Relaxed point defects in Zn2GaPN4 (I-4)

Each is one defect in a periodic cell, named by the atoms that it adds and removes. Nearby atoms may have rearranged, and its site needn't be the most stable one. Unless it was free, the lattice is the bulk crystal's, which may come from another functional.

One interstitial Cu atom (CuGa8N32P8Zn16), relaxed in r2SCAN with the lattice free:
65
Lattice="-9.0659 -0.0064 -0.0053 -4.5247 4.5531 8.4527 0.0228 18.2201 16.9133" pbc="T T T"
N -1.504 0.801 0.973
N -5.844 0.968 1.17
Zn -4.516 2.264 2.111
Zn -6.781 2.28 4.199
Ga -4.524 4.545 4.235
Ga -9.025 4.602 4.28
N -3.59 3.262 5.343
N -8.125 3.267 5.352
N -5.433 5.806 5.397
Zn -6.79 4.544 6.344
Zn -2.241 4.532 6.303
P -4.505 6.817 6.338
P -9.049 6.811 6.369
N -8.052 5.887 7.313
N -3.494 5.892 7.289
N -5.512 7.745 7.294
N -0.976 7.742 7.327
Zn -4.476 4.463 8.278
Ga -11.308 6.789 8.469
Ga -6.784 6.833 8.451
N -3.036 8.249 9.485
N -7.699 8.105 9.627
N -5.875 10.115 9.595
N -1.259 10.162 9.594
Zn -4.574 7.624 10.41
P -2.169 9.172 10.547
P -6.838 9.167 10.58
Zn -9.04 11.346 10.564
Zn -4.504 11.356 10.551
N -10.298 8.19 11.508
N -3.223 10.039 11.517
N -7.826 10.067 11.539
N -5.863 8.324 11.631
Zn -11.29 11.366 12.699
Zn -6.781 11.365 12.697
Ga -9.018 13.628 12.689
Ga -4.525 13.595 12.763
N -8.102 12.377 13.849
N -5.433 10.392 13.856
N -3.577 12.35 13.861
Zn -6.761 13.637 14.811
Zn -2.232 13.654 14.766
N -8.017 15.021 15.721
N -3.502 14.994 15.718
N -0.982 16.819 15.711
N -5.499 16.856 15.722
Zn -9.058 13.719 16.798
Zn -13.556 13.648 16.887
Ga -6.742 15.927 16.879
Ga -2.257 15.92 16.876
N -3.238 17.113 18.048
N -7.65 17.178 18.066
Cu -9.019 19.115 18.914
P -2.331 18.12 18.984
P -6.666 18.128 19.051
N -5.683 17.207 19.994
N -10.318 17.251 19.954
N -3.242 19.104 19.962
N -7.614 18.972 20.121
Zn -11.278 20.456 21.09
N -9.957 19.471 22.274
N -5.405 19.469 22.257
P -9.026 20.479 23.222
P -4.487 20.474 23.202
Zn -9.032 22.746 25.339

Sn in place of one P atom (Ga10N40P9SnZn20, charge -1), loosely relaxed in r2SCAN:
80
Lattice="-4.4714 0 8.479 -8.9427 4.4714 0 -6.707 -6.707 -4.2395" pbc="T T T"
N -8.008 -5.714 -3.078
N -12.517 -1.259 -3.074
N -9.829 -3.255 -3.026
Zn -11.171 -0.008 -2.16
Zn -11.182 -4.487 -2.119
Zn -6.722 -4.471 -2.057
P -13.418 -2.253 -2.12
P -8.926 -2.239 -2.093
N -9.956 -5.833 -1.213
N -12.423 -3.165 -1.161
N -14.403 -1.351 -1.161
N -9.938 -1.321 -1.16
N -5.437 -1.246 -1.186
N -12.39 1.345 -1.219
N -7.957 -3.138 -1.114
Zn -9 -4.485 -0.06
Ga -15.675 -2.31 -0.062
Zn -13.363 0.003 -0.077
Ga -11.179 -2.24 -0.003
Ga -6.675 -2.165 -0.046
Zn -8.95 -0.005 -0.007
Zn -4.465 0.03 -0.008
Ga -11.182 2.234 -0.026
Ga -6.702 2.229 -0.003
Zn -8.938 4.466 0.001
N -5.581 -3.295 0.954
N -16.773 -1.197 0.951
N -14.722 -3.489 1.147
N -12.089 -0.991 1.144
N -3.135 -0.968 1.1
N -10.283 0.978 1.134
N -10.272 -3.49 1.152
N -7.63 -0.976 1.155
N -5.8 0.985 1.158
N -7.618 3.467 1.152
P -11.161 -4.486 2.125
Zn -17.919 -2.286 2.111
Zn -13.362 -2.277 2.13
Zn -8.992 -2.2 2.141
Zn -4.434 -2.184 2.09
Sn -15.649 -0.009 2.12
P -11.197 0.009 2.112
P -6.713 -0.002 2.119
P -2.231 -0.015 2.083
Zn -8.945 2.203 2.076
N -10.198 3.497 3.001
N -10.183 -5.401 3.091
N -16.634 -3.565 3.092
N -12.132 -3.576 3.095
N -10.221 -0.888 3.093
N -5.724 -0.907 3.084
N -12.174 0.926 3.075
N -7.702 0.917 3.075
N -7.894 -3.355 3.289
N -14.461 -1.133 3.289
Ga -8.953 0.015 4.237
Ga -4.463 -0.009 4.229
Zn -11.182 2.246 4.217
Zn -6.7 2.223 4.239
Ga -13.395 -4.458 4.255
Ga -9.011 -4.446 4.311
Zn -15.647 -2.289 4.307
Zn -11.176 -2.231 4.26
Zn -6.704 -2.188 4.296
Ga -13.347 -0.027 4.293
N -8.038 -1.192 5.416
N -14.312 1.239 5.4
N -5.371 1.24 5.397
N -9.854 1.279 5.389
N -12.514 3.201 5.383
N -9.907 -3.2 5.472
N -12.449 -1.253 5.47
P -8.943 -2.197 6.36
Zn -11.156 0.038 6.362
Zn -6.703 0.018 6.373
P -13.414 2.23 6.356
P -8.932 2.251 6.358
N -12.428 1.324 7.326
N -7.939 1.35 7.327
N -14.393 3.153 7.314

Sn in place of one P atom (Ga10N40P9SnZn20, charge +1), loosely relaxed in r2SCAN:
80
Lattice="-4.4714 0 8.479 -8.9427 4.4714 0 -6.707 -6.707 -4.2395" pbc="T T T"
N -7.999 -5.711 -3.07
N -12.511 -1.253 -3.077
N -9.828 -3.256 -3.035
Zn -11.172 -0.009 -2.166
Zn -11.187 -4.491 -2.12
P -13.414 -2.253 -2.122
P -8.927 -2.241 -2.099
Zn -6.722 -4.48 -2.045
N -9.952 -5.829 -1.211
N -12.419 -3.164 -1.163
N -14.397 -1.347 -1.155
N -9.934 -1.323 -1.164
N -5.44 -1.249 -1.191
N -12.398 1.347 -1.217
N -7.963 -3.137 -1.115
Zn -9.012 -4.482 -0.056
Ga -15.665 -2.322 -0.063
Zn -13.349 -0.005 -0.078
Ga -11.182 -2.243 -0.004
Ga -6.685 -2.155 -0.046
Zn -8.955 -0.001 -0.006
Zn -4.465 0.033 -0.006
Ga -11.179 2.239 -0.02
Ga -6.706 2.23 -0.002
Zn -8.937 4.462 0.002
N -5.572 -3.291 0.95
N -16.78 -1.196 0.953
N -12.097 -0.985 1.146
N -3.138 -0.963 1.104
N -10.287 0.977 1.134
N -14.715 -3.486 1.152
N -10.262 -3.489 1.152
N -7.634 -0.978 1.155
N -5.799 0.984 1.158
N -7.615 3.473 1.151
P -11.16 -4.49 2.119
Zn -17.926 -2.296 2.113
Zn -13.358 -2.289 2.129
Zn -9.001 -2.186 2.136
Zn -4.427 -2.179 2.093
Sn -15.648 -0.005 2.122
P -11.198 0.012 2.117
P -6.715 0.001 2.117
P -2.224 -0.017 2.083
Zn -8.938 2.204 2.078
N -10.197 3.496 3.006
N -10.178 -5.406 3.084
N -16.631 -3.561 3.09
N -12.126 -3.58 3.094
N -10.227 -0.888 3.096
N -5.724 -0.917 3.079
N -12.179 0.934 3.076
N -7.698 0.913 3.079
N -7.897 -3.338 3.288
N -14.454 -1.137 3.289
Ga -13.391 -4.467 4.25
Ga -8.958 0.021 4.234
Ga -4.462 -0.011 4.234
Zn -11.182 2.249 4.225
Zn -6.698 2.224 4.235
Ga -9.02 -4.456 4.307
Zn -15.651 -2.303 4.304
Zn -11.179 -2.232 4.254
Zn -6.696 -2.173 4.297
Ga -13.334 -0.014 4.298
N -8.046 -1.203 5.408
N -14.321 1.236 5.402
N -5.371 1.241 5.39
N -9.854 1.279 5.39
N -12.519 3.194 5.384
N -9.914 -3.207 5.475
N -12.445 -1.256 5.467
P -8.95 -2.198 6.355
Zn -11.156 0.05 6.364
Zn -6.7 0.022 6.374
P -13.418 2.228 6.365
P -8.928 2.249 6.357
N -12.431 1.32 7.328
N -7.94 1.345 7.327
N -14.399 3.154 7.316

Sn in place of one P atom (Ga10N40P9SnZn20, atomic moments summing to 0.8 μB), loosely relaxed in r2SCAN:
80
Lattice="-4.4714 0 8.479 -8.9427 4.4714 0 -6.707 -6.707 -4.2395" pbc="T T T"
N -8.005 -5.713 -3.073
N -12.513 -1.255 -3.075
N -9.829 -3.255 -3.031
Zn -11.17 -0.009 -2.163
Zn -11.184 -4.49 -2.119
Zn -6.724 -4.477 -2.051
P -13.416 -2.252 -2.121
P -8.925 -2.24 -2.097
N -9.954 -5.833 -1.21
N -12.422 -3.164 -1.161
N -14.4 -1.348 -1.157
N -9.936 -1.322 -1.162
N -5.438 -1.247 -1.187
N -12.395 1.346 -1.216
N -7.959 -3.137 -1.113
Zn -9.01 -4.483 -0.06
Ga -15.669 -2.32 -0.063
Zn -13.352 -0.004 -0.079
Ga -11.181 -2.242 -0.004
Ga -6.681 -2.156 -0.048
Zn -8.95 -0.002 -0.007
Zn -4.465 0.033 -0.007
Ga -11.179 2.237 -0.022
Ga -6.704 2.23 -0.002
Zn -8.939 4.463 0.002
N -5.573 -3.293 0.951
N -16.778 -1.198 0.951
N -12.095 -0.987 1.146
N -3.136 -0.966 1.102
N -10.285 0.976 1.134
N -14.717 -3.487 1.151
N -10.267 -3.49 1.153
N -7.633 -0.978 1.155
N -5.8 0.985 1.157
N -7.616 3.472 1.152
P -11.16 -4.488 2.123
Zn -17.925 -2.294 2.111
Zn -13.359 -2.286 2.13
Zn -8.998 -2.191 2.137
Zn -4.428 -2.179 2.093
Sn -15.649 -0.011 2.119
P -11.198 0.012 2.116
P -6.714 0 2.116
P -2.228 -0.016 2.085
Zn -8.94 2.203 2.076
N -10.196 3.496 3.003
N -10.181 -5.405 3.087
N -16.632 -3.561 3.091
N -12.129 -3.578 3.096
N -10.224 -0.888 3.095
N -5.724 -0.912 3.081
N -12.175 0.931 3.075
N -7.7 0.914 3.076
N -7.895 -3.346 3.287
N -14.456 -1.135 3.288
Ga -8.955 0.02 4.236
Ga -4.463 -0.01 4.232
Zn -11.181 2.247 4.222
Zn -6.7 2.223 4.237
Ga -13.394 -4.463 4.253
Ga -9.019 -4.454 4.308
Zn -15.65 -2.297 4.306
Zn -11.178 -2.231 4.258
Zn -6.699 -2.179 4.296
Ga -13.336 -0.019 4.296
N -8.042 -1.199 5.411
N -14.319 1.237 5.401
N -5.371 1.242 5.393
N -9.852 1.28 5.389
N -12.518 3.196 5.383
N -9.909 -3.205 5.473
N -12.446 -1.253 5.468
P -8.949 -2.196 6.357
Zn -11.156 0.045 6.363
Zn -6.702 0.021 6.374
P -13.417 2.229 6.361
P -8.929 2.25 6.358
N -12.43 1.323 7.328
N -7.939 1.347 7.327
N -14.398 3.153 7.314

Ge in place of one P atom (Ga10GeN40P9Zn20, charge +1), loosely relaxed in r2SCAN:
80
Lattice="-4.4714 0 8.479 -8.9427 4.4714 0 -6.707 -6.707 -4.2395" pbc="T T T"
N -8.011 -5.703 -3.076
N -9.859 -3.239 -3.072
N -12.494 -1.264 -3.102
P -13.39 -2.266 -2.152
Zn -11.169 -4.488 -2.116
Zn -6.726 -4.463 -2.083
P -8.962 -2.222 -2.134
Zn -11.195 -0.003 -2.127
N -9.925 -5.808 -1.151
N -12.412 -3.176 -1.174
N -8.009 -3.132 -1.196
N -14.362 -1.351 -1.233
N -9.953 -1.307 -1.174
N -5.46 -1.315 -1.098
N -12.424 1.329 -1.141
Ga -15.574 -2.232 -0.072
Ga -6.782 -2.24 -0.062
Zn -13.377 -0.053 -0.065
Zn -8.987 -4.428 -0.049
Ga -11.181 -2.237 -0.017
Zn -8.952 -0.014 -0.004
Zn -4.454 0.014 -0.001
Ga -11.165 2.233 -0.004
Ga -6.696 2.199 0.004
Zn -8.948 4.464 0.026
N -7.273 -5.058 0.73
N -6.149 -3.895 0.725
N -14.733 -3.457 1.149
N -12.091 -0.987 1.15
N -3.108 -0.957 1.14
N -7.604 3.453 1.132
N -10.267 -3.481 1.154
N -7.623 -1.016 1.161
N -10.261 0.991 1.162
N -5.784 0.966 1.162
P -11.169 -4.47 2.115
Zn -13.373 -2.251 2.133
Zn -8.988 -2.213 2.143
P -11.185 0.006 2.108
P -6.706 -0.024 2.107
P -2.205 0.018 2.122
Zn -8.922 2.216 2.116
Zn -18.063 -2.384 2.291
Zn -4.29 -2.074 2.274
Ge -15.654 0.007 2.401
N -10.159 -5.388 3.074
N -12.135 -3.572 3.093
N -16.652 -3.53 3.056
N -5.709 -0.952 3.072
N -10.223 -0.889 3.1
N -12.194 0.932 3.061
N -7.678 0.883 3.086
N -10.172 3.561 3.086
N -7.846 -3.392 3.281
N -14.509 -1.062 3.262
Ga -13.405 -4.454 4.246
Ga -8.948 -0.002 4.247
Zn -11.148 2.243 4.247
Zn -6.705 2.233 4.231
Ga -9.006 -4.449 4.336
Zn -15.652 -2.289 4.291
Zn -11.181 -2.229 4.26
Zn -6.718 -2.17 4.341
Ga -13.357 0 4.313
Ga -4.475 0.013 4.252
N -12.468 -1.24 5.438
N -14.334 1.246 5.414
N -5.384 1.247 5.404
N -9.854 1.259 5.399
N -12.521 3.196 5.378
N -9.901 -3.199 5.47
N -8.058 -1.206 5.461
P -8.938 2.258 6.342
P -8.959 -2.221 6.4
Zn -11.156 0 6.386
Zn -6.714 0.023 6.387
P -13.426 2.22 6.371
N -12.426 1.314 7.325
N -7.964 1.361 7.327
N -14.395 3.158 7.324

Ge in place of one P atom (Ga20GeN80P19Zn40, charge -1), relaxed in r2SCAN:
160
Lattice="8.9427 4.4714 -8.479 -4.4714 8.9427 -8.479 8.9427 4.4714 8.479" pbc="T T T"
Zn 4.469 13.411 -16.955
N 3.215 12.469 -13.917
Zn 2.24 11.181 -12.719
Zn 6.712 11.183 -12.708
Ga 4.451 13.388 -12.745
N 8.038 10.187 -11.558
N 5.385 12.158 -11.565
N 8.038 14.661 -11.569
N 3.552 10.192 -11.549
Zn 2.235 8.94 -10.594
Zn 6.711 8.949 -10.595
P -0.004 11.168 -10.596
P 4.471 11.185 -10.595
P 8.952 11.173 -10.596
Zn 6.72 13.406 -10.585
N 3.487 7.625 -9.632
N 7.957 7.622 -9.637
N 0.984 10.258 -9.631
N 5.463 10.269 -9.636
N 3.483 12.085 -9.624
N 7.972 12.083 -9.633
N 9.93 14.731 -9.641
Ga 2.237 6.707 -8.477
Ga 6.708 6.71 -8.477
Zn 0 8.933 -8.476
Zn 8.944 8.946 -8.478
Zn 4.472 8.951 -8.481
Ga 2.235 11.178 -8.476
Ga 6.706 11.189 -8.478
Zn 8.942 13.417 -8.473
Ga 11.174 15.643 -8.481
Zn 4.474 13.402 -8.447
N 3.15 5.462 -7.317
N 7.618 5.456 -7.325
N -3.146 7.949 -7.327
N 1.324 7.954 -7.317
N 5.79 7.962 -7.326
N 10.265 7.956 -7.324
N -1.32 9.921 -7.323
N 3.149 9.93 -7.317
N 7.617 9.936 -7.329
N 5.804 12.41 -7.287
N 10.269 12.429 -7.323
N 7.653 14.392 -7.277
N 12.09 14.397 -7.323
P 6.7 4.46 -6.374
Zn 4.469 6.711 -6.365
P -2.235 8.934 -6.362
P 2.236 8.942 -6.357
P 6.704 8.95 -6.364
P 11.183 8.952 -6.373
Zn -0.001 11.174 -6.365
Zn 8.939 11.189 -6.371
P 11.179 13.414 -6.357
Zn 13.421 15.637 -6.368
Zn 0.006 6.704 -6.349
Zn 8.942 6.705 -6.342
Zn 4.467 11.179 -6.348
P 6.718 13.406 -6.341
Zn 8.954 15.652 -6.342
N 1.256 5.385 -5.39
N 5.702 5.374 -5.429
N 10.191 5.37 -5.408
N -1.244 8.025 -5.398
N 3.223 8.03 -5.396
N 7.693 8.044 -5.409
N 12.182 8.039 -5.428
N 1.247 9.854 -5.398
N 5.714 9.858 -5.398
N 10.198 9.887 -5.437
N 3.215 12.499 -5.391
N 7.7 12.491 -5.376
N 12.162 12.504 -5.389
N 10.195 14.323 -5.39
N 14.658 14.335 -5.375
Zn 6.691 6.71 -4.271
Zn 11.192 6.707 -4.269
Ga 8.96 8.969 -4.265
Ga 0.006 4.467 -4.237
Ga 4.482 4.472 -4.239
Zn 2.243 6.705 -4.237
Ga 0.001 8.939 -4.238
Ga 4.468 8.946 -4.235
Ga 13.403 8.942 -4.238
Zn 2.225 11.179 -4.238
Zn 6.703 11.173 -4.231
Zn 11.175 11.176 -4.239
Ga 8.949 13.408 -4.232
Ga 13.407 13.42 -4.23
N 7.911 5.615 -3.195
N 9.972 7.8 -3.194
N 0.917 3.219 -3.078
N 5.375 3.207 -3.081
N 3.561 5.715 -3.08
N 0.919 7.689 -3.082
N 5.376 7.695 -3.09
N 14.323 7.698 -3.08
N 3.549 10.195 -3.081
N 8.027 10.198 -3.086
N 12.509 10.206 -3.082
N 5.374 12.167 -3.079
N 9.861 12.164 -3.072
N 14.334 12.177 -3.075
N 8.022 14.65 -3.075
P 0 2.234 -2.118
Zn 2.245 4.466 -2.119
Zn 6.698 4.461 -2.133
P 4.476 6.706 -2.119
Ge 8.943 6.707 -2.119
P 13.409 6.707 -2.119
Zn 2.234 8.94 -2.119
Zn 15.641 8.945 -2.12
Zn 6.695 8.95 -2.103
Zn 11.185 8.955 -2.132
P 4.461 11.182 -2.117
P 8.941 11.172 -2.116
P 13.418 11.187 -2.119
Zn 6.7 13.406 -2.118
N 0.984 1.318 -1.156
N 3.48 3.138 -1.155
N 1 5.786 -1.16
N 3.484 7.624 -1.164
N 12.434 7.621 -1.15
N 5.443 10.274 -1.154
N 14.403 10.273 -1.157
N 3.472 12.098 -1.159
N 7.951 12.089 -1.156
N 5.45 5.792 -1.149
N 9.93 10.273 -1.145
N 10.038 5.678 -1.044
N 7.849 7.736 -1.043
Ga 2.232 2.23 0.005
Zn 4.475 4.464 -0.003
Ga 2.241 6.712 -0.003
Ga 6.679 6.728 0.029
Ga 11.206 6.688 0.03
Zn 4.473 8.938 0.002
Zn 13.408 8.947 -0.004
Zn 8.94 8.957 0.032
Ga 6.708 11.168 0.001
N 3.157 5.461 1.141
N 14.727 7.95 1.141
N 5.791 3.479 1.163
N 7.606 5.459 1.171
N 5.761 7.964 1.202
N 10.277 7.954 1.172
N 7.61 9.947 1.192
P 6.699 4.471 2.125
Zn 4.458 6.704 2.133
Zn 8.941 6.704 2.108
P 6.696 8.949 2.138
P 11.185 8.941 2.127
N 5.713 5.382 3.091
N 10.192 5.381 3.089
N 7.693 8.031 3.089
N 12.171 8.031 3.092
Ga 8.937 4.473 4.24
Zn 6.704 6.709 4.241
Zn 11.182 6.702 4.24
N 8.026 5.721 5.401

V in place of one P atom (Ga10N40P9VZn20), loosely relaxed in r2SCAN:
80
Lattice="-4.4714 0 8.479 -8.9427 4.4714 0 -6.707 -6.707 -4.2395" pbc="T T T"
N -8.02 -5.716 -3.083
N -9.844 -3.232 -3.065
N -12.505 -1.251 -3.081
Zn -11.176 -4.477 -2.121
Zn -6.717 -4.473 -2.098
P -13.415 -2.243 -2.122
P -8.935 -2.236 -2.11
Zn -11.177 -0.002 -2.135
N -9.936 -5.808 -1.179
N -12.424 -3.154 -1.162
N -14.402 -1.331 -1.16
N -9.932 -1.321 -1.16
N -5.446 -1.287 -1.175
N -12.416 1.329 -1.179
N -7.956 -3.145 -1.138
Zn -8.967 -4.478 -0.024
Ga -15.653 -2.283 -0.038
Ga -11.177 -2.238 -0.005
Ga -6.698 -2.187 -0.029
Zn -13.391 -0.002 -0.03
Zn -8.946 0.003 -0.006
Zn -4.466 0.015 -0.005
Ga -11.18 2.236 -0.012
Ga -6.703 2.232 -0.002
Zn -8.944 4.464 -0.002
N -5.7 -3.386 1.074
N -16.651 -1.093 1.074
N -3.144 -0.979 1.135
N -10.271 0.985 1.146
N -14.728 -3.488 1.151
N -10.265 -3.487 1.155
N -12.089 -0.99 1.152
N -7.623 -0.977 1.154
N -5.792 0.987 1.157
N -7.618 3.479 1.153
P -11.172 -4.477 2.119
Zn -17.907 -2.266 2.126
Zn -13.387 -2.261 2.11
Zn -8.968 -2.21 2.113
Zn -4.444 -2.207 2.12
V -15.651 0 2.114
P -11.183 0.004 2.113
P -6.706 0.003 2.118
P -2.231 -0.005 2.101
Zn -8.94 2.22 2.099
N -10.193 3.53 3.043
N -10.189 -5.393 3.084
N -16.634 -3.561 3.083
N -12.152 -3.564 3.084
N -10.201 -0.904 3.084
N -5.719 -0.911 3.081
N -12.165 0.918 3.077
N -7.696 0.915 3.078
N -7.794 -3.47 3.161
N -14.565 -1.005 3.16
Ga -13.406 -4.467 4.242
Zn -11.177 -2.231 4.242
Ga -8.946 0.007 4.236
Ga -4.466 -0.003 4.235
Zn -11.178 2.242 4.23
Zn -6.701 2.228 4.235
Ga -8.985 -4.467 4.276
Zn -15.651 -2.258 4.263
Zn -6.705 -2.213 4.258
Ga -13.372 -0.005 4.267
N -9.88 -3.213 5.428
N -12.475 -1.251 5.428
N -8.032 -1.231 5.4
N -14.323 1.244 5.393
N -5.378 1.245 5.395
N -9.853 1.262 5.39
N -12.506 3.213 5.39
P -8.943 -2.221 6.357
Zn -11.165 0.019 6.357
Zn -6.705 0.006 6.361
P -13.415 2.233 6.356
P -8.936 2.24 6.356
N -12.426 1.323 7.32
N -7.947 1.332 7.32
N -14.401 3.149 7.313

V in place of one P atom (Ga10N40P9VZn20, charge +2, atomic moments summing to 1.6 μB), loosely relaxed in r2SCAN:
80
Lattice="-4.4714 0 8.479 -8.9427 4.4714 0 -6.707 -6.707 -4.2395" pbc="T T T"
N -8.016 -5.715 -3.08
N -9.844 -3.23 -3.062
N -12.501 -1.249 -3.079
Zn -11.18 -4.477 -2.118
Zn -6.717 -4.473 -2.098
P -13.414 -2.244 -2.127
P -8.935 -2.235 -2.108
Zn -11.179 -0.003 -2.133
N -9.935 -5.803 -1.18
N -12.425 -3.153 -1.162
N -14.401 -1.331 -1.166
N -9.93 -1.317 -1.162
N -5.443 -1.289 -1.181
N -12.421 1.329 -1.178
N -7.957 -3.148 -1.141
Zn -8.969 -4.478 -0.016
Ga -15.649 -2.288 -0.04
Ga -11.177 -2.238 -0.004
Ga -6.702 -2.188 -0.027
Zn -13.389 -0.011 -0.028
Zn -8.946 0.004 -0.002
Zn -4.467 0.012 -0.006
Ga -11.178 2.237 -0.01
Ga -6.706 2.231 -0.001
Zn -8.942 4.465 -0.002
N -5.69 -3.384 1.075
N -16.652 -1.1 1.077
N -3.145 -0.976 1.136
N -14.724 -3.491 1.153
N -10.263 -3.487 1.154
N -12.088 -0.986 1.153
N -7.626 -0.977 1.155
N -10.269 0.987 1.151
N -5.787 0.989 1.158
N -7.621 3.479 1.153
P -11.172 -4.476 2.117
Zn -17.909 -2.262 2.126
Zn -13.387 -2.26 2.111
Zn -8.968 -2.21 2.116
Zn -4.446 -2.205 2.121
V -15.65 0 2.114
P -11.182 0.004 2.117
P -6.707 0.004 2.115
P -2.232 -0.001 2.1
Zn -8.941 2.224 2.101
N -10.199 3.53 3.041
N -10.193 -5.394 3.081
N -16.633 -3.561 3.078
N -12.151 -3.56 3.081
N -10.202 -0.906 3.084
N -5.722 -0.911 3.08
N -12.164 0.923 3.078
N -7.695 0.917 3.073
N -7.793 -3.468 3.157
N -14.564 -1.01 3.159
Ga -13.403 -4.466 4.24
Zn -11.177 -2.232 4.241
Ga -8.944 0.006 4.232
Ga -4.467 -0.001 4.235
Zn -11.177 2.243 4.234
Zn -6.698 2.227 4.232
Ga -8.984 -4.47 4.271
Zn -15.653 -2.264 4.262
Zn -6.704 -2.214 4.253
Ga -13.371 -0.003 4.267
N -9.883 -3.216 5.428
N -12.472 -1.254 5.43
N -8.028 -1.234 5.402
N -14.327 1.246 5.4
N -5.383 1.245 5.398
N -9.855 1.257 5.395
N -12.507 3.21 5.39
P -8.944 -2.223 6.349
Zn -11.165 0.021 6.359
Zn -6.703 0.008 6.362
P -13.416 2.235 6.36
P -8.936 2.239 6.354
N -12.429 1.32 7.317
N -7.949 1.33 7.321
N -14.403 3.152 7.313

V in place of one P atom (Ga10N40P9VZn20, charge -2, atomic moments summing to 1.8 μB), loosely relaxed in r2SCAN:
80
Lattice="-4.4714 0 8.479 -8.9427 4.4714 0 -6.707 -6.707 -4.2395" pbc="T T T"
Zn -15.645 -2.237 -4.237
N -8.014 -5.709 -3.08
N -12.519 -1.264 -3.077
N -9.838 -3.243 -3.041
Zn -11.178 -0.005 -2.168
Zn -11.173 -4.477 -2.122
Zn -6.718 -4.471 -2.054
P -13.418 -2.25 -2.122
P -8.93 -2.234 -2.102
N -9.948 -5.818 -1.204
N -12.424 -3.164 -1.162
N -14.402 -1.356 -1.16
N -9.941 -1.317 -1.165
N -5.442 -1.256 -1.189
N -12.399 1.336 -1.209
N -7.964 -3.132 -1.124
Zn -8.954 -4.493 -0.015
Ga -15.683 -2.28 -0.029
Ga -11.179 -2.239 -0.003
Ga -6.669 -2.195 -0.02
Zn -13.401 0.008 -0.033
Zn -8.95 -0.004 -0.009
Zn -4.47 0.019 -0.005
Ga -11.189 2.232 -0.021
Ga -6.698 2.231 -0.006
N -5.629 -3.329 0.997
N -16.723 -1.159 1
N -14.722 -3.505 1.142
N -10.281 -3.493 1.146
N -12.078 -0.987 1.141
N -7.627 -0.961 1.146
N -3.139 -0.97 1.113
N -10.275 0.984 1.137
N -5.795 0.992 1.16
N -7.618 3.466 1.15
P -11.165 -4.484 2.124
Zn -17.888 -2.251 2.102
Zn -13.397 -2.245 2.139
Zn -8.956 -2.231 2.145
Zn -4.464 -2.219 2.083
V -15.652 -0.003 2.113
P -11.191 0.009 2.113
P -6.71 -0.001 2.117
P -2.231 -0.009 2.09
Zn -8.945 2.213 2.089
N -10.195 3.509 3.009
N -10.196 -5.399 3.096
N -16.631 -3.578 3.09
N -12.143 -3.57 3.087
N -10.21 -0.895 3.084
N -5.721 -0.895 3.088
N -12.158 0.927 3.081
N -7.7 0.919 3.075
N -7.854 -3.4 3.241
N -14.505 -1.08 3.233
Ga -13.401 -4.453 4.248
Zn -11.176 -2.23 4.249
Ga -8.948 0.003 4.233
Ga -4.458 -0.005 4.231
Zn -11.179 2.25 4.223
Zn -6.699 2.224 4.239
Ga -8.977 -4.437 4.277
Zn -15.639 -2.247 4.26
Zn -6.715 -2.223 4.253
Ga -13.383 -0.032 4.257
N -8.033 -1.205 5.414
N -14.31 1.246 5.4
N -5.375 1.238 5.398
N -9.853 1.266 5.387
N -12.509 3.209 5.391
N -9.904 -3.206 5.462
N -12.459 -1.249 5.453
P -8.946 -2.207 6.357
Zn -11.166 0.026 6.356
Zn -6.7 0.006 6.366
P -13.414 2.232 6.355
P -8.932 2.243 6.355
N -12.427 1.325 7.326
N -7.939 1.337 7.325
N -14.394 3.15 7.321

V in place of one P atom (Ga10N40P9VZn20, charge -1, atomic moments summing to 0.9 μB), loosely relaxed in r2SCAN:
80
Lattice="-4.4714 0 8.479 -8.9427 4.4714 0 -6.707 -6.707 -4.2395" pbc="T T T"
N -8.018 -5.714 -3.09
N -9.838 -3.236 -3.057
N -12.507 -1.253 -3.083
Zn -11.169 -0.002 -2.154
Zn -11.173 -4.474 -2.129
Zn -6.716 -4.471 -2.088
P -13.411 -2.243 -2.127
P -8.928 -2.235 -2.111
N -9.94 -5.812 -1.202
N -12.42 -3.156 -1.166
N -14.398 -1.339 -1.168
N -9.93 -1.319 -1.165
N -5.443 -1.268 -1.188
N -12.402 1.332 -1.201
N -7.955 -3.137 -1.138
Zn -8.96 -4.482 -0.029
Ga -15.661 -2.285 -0.043
Ga -11.174 -2.237 -0.006
Ga -6.684 -2.184 -0.031
Zn -13.388 0.001 -0.036
Zn -8.942 0.002 -0.013
Zn -4.466 0.019 -0.014
Ga -11.179 2.234 -0.023
Ga -6.696 2.237 -0.012
N -5.671 -3.366 1.01
N -16.671 -1.112 1.009
N -14.719 -3.493 1.144
N -10.268 -3.485 1.15
N -12.08 -0.991 1.148
N -7.624 -0.967 1.149
N -3.146 -0.981 1.117
N -10.268 0.985 1.136
N -7.612 3.477 1.145
N -5.791 0.992 1.15
P -11.17 -4.474 2.117
Zn -17.884 -2.239 2.1
Zn -13.404 -2.238 2.13
Zn -8.945 -2.232 2.134
Zn -4.46 -2.226 2.089
V -15.647 0.002 2.107
P -11.178 0.004 2.108
P -6.704 0.004 2.112
P -2.234 -0.01 2.085
Zn -8.938 2.221 2.086
N -10.191 3.522 3.015
N -10.195 -5.394 3.081
N -16.631 -3.563 3.075
N -12.151 -3.558 3.078
N -10.194 -0.904 3.078
N -5.713 -0.902 3.073
N -12.151 0.925 3.07
N -7.694 0.921 3.07
N -7.808 -3.446 3.218
N -14.544 -1.025 3.213
Ga -13.403 -4.458 4.239
Zn -11.173 -2.229 4.242
Ga -8.941 0.008 4.231
Ga -4.459 -0.001 4.225
Zn -11.173 2.249 4.217
Zn -6.697 2.23 4.234
Ga -8.985 -4.455 4.272
Zn -15.644 -2.252 4.257
Zn -6.7 -2.215 4.25
Ga -13.364 -0.013 4.259
N -9.887 -3.206 5.442
N -12.461 -1.248 5.439
N -8.027 -1.217 5.401
N -14.308 1.249 5.392
N -5.373 1.245 5.389
N -9.849 1.267 5.383
N -12.496 3.22 5.384
P -13.406 2.24 6.347
P -8.93 2.245 6.349
P -8.939 -2.21 6.354
Zn -11.162 0.026 6.352
Zn -6.698 0.008 6.356
N -12.422 1.329 7.317
N -7.94 1.336 7.315
N -14.393 3.152 7.31
Zn -13.409 4.469 8.474
